Relaxed structures: In0.8125Ga0.1875As/In0.5Al0.5As0.875P0.125 on InP(001)

Each layer is strained to the substrate's lattice, and an alloy is one quasirandom cell.

A superlattice of the two layers (Al12As45Ga5In31P3), relaxed in r2SCAN:
96
Lattice="8.3226 0 0 0 8.3226 0 0 0 35.7967" pbc="T T T"
In 4.182 8.276 0.746
Ga 4.168 4.213 0.793
In 8.311 4.202 0.768
In 8.295 8.272 0.796
As 2.172 4.172 2.21
As 6.149 4.277 2.278
As 2.1 8.318 2.306
As 6.212 8.197 2.396
In 2.125 2.116 3.816
In 6.204 2.112 3.788
In 2.111 6.212 3.833
Ga 6.196 6.197 3.835
As 8.22 6.225 5.245
As 8.319 2.082 5.314
As 4.172 2.174 5.435
As 4.25 6.144 5.365
Ga 4.183 4.172 6.86
In 8.308 4.172 6.859
In 4.178 8.305 6.869
In 8.3 8.299 6.861
As 2.183 4.173 8.307
As 6.144 4.16 8.338
As 2.086 8.316 8.427
As 6.232 0 8.458
In 2.124 2.122 9.964
In 6.205 2.119 9.972
In 2.122 6.205 9.959
In 6.202 6.203 9.967
As 8.317 2.095 11.497
As 0.001 6.223 11.475
As 4.175 2.172 11.621
As 4.162 6.154 11.599
Ga 4.181 4.177 13.055
In 8.297 4.172 13.075
In 4.174 8.312 13.093
In 8.298 8.307 13.051
As 2.19 4.161 14.477
As 2.063 0.007 14.615
As 6.128 4.24 14.577
As 6.247 8.231 14.69
In 2.119 2.134 16.117
In 6.204 2.108 16.13
In 2.11 6.196 16.105
Ga 6.198 6.203 16.087
As 8.212 6.112 17.515
As 0.007 2.201 17.65
As 4.261 6.232 17.628
As 4.152 2.083 17.763
In 0.002 8.279 19.012
Al 4.17 8.285 19.024
Al 4.215 4.194 19.051
Al 8.263 4.198 19.053
P 6.235 4.173 20.346
As 2.082 4.283 20.365
As 2.196 8.208 20.486
As 6.136 8.321 20.455
In 2.115 2.122 21.895
In 6.202 2.159 21.919
Al 2.118 6.204 21.913
In 6.2 6.173 21.938
As 0.113 6.234 23.315
As 0.004 2.085 23.424
As 4.15 2.194 23.544
As 4.039 6.126 23.455
In 0.041 8.286 24.939
In 0.046 4.196 24.95
Al 4.121 4.184 24.965
In 4.121 8.301 24.96
As 6.144 4.27 26.361
As 2.185 4.156 26.488
As 6.251 8.227 26.474
As 2.071 0.015 26.604
Al 2.063 2.127 27.917
In 6.248 2.12 27.889
Al 2.108 6.209 27.87
Al 6.214 6.214 27.854
As 8.32 6.123 29.164
P 0.103 2.197 29.27
As 4.165 6.232 29.27
As 4.054 2.089 29.374
In 0.053 0.008 30.627
Al 8.318 4.145 30.642
Al 4.177 4.186 30.689
Al 4.131 8.295 30.66
P 6.256 4.152 31.896
As 6.15 0.012 32.017
As 2.075 4.256 32.04
As 2.197 8.225 32.167
In 6.209 2.163 33.5
In 6.225 6.165 33.477
In 2.119 2.121 33.597
Al 2.106 6.197 33.56
As 0.081 6.241 34.937
As 4.09 6.119 35.028
As 8.286 2.073 35.069
As 4.205 2.203 35.18
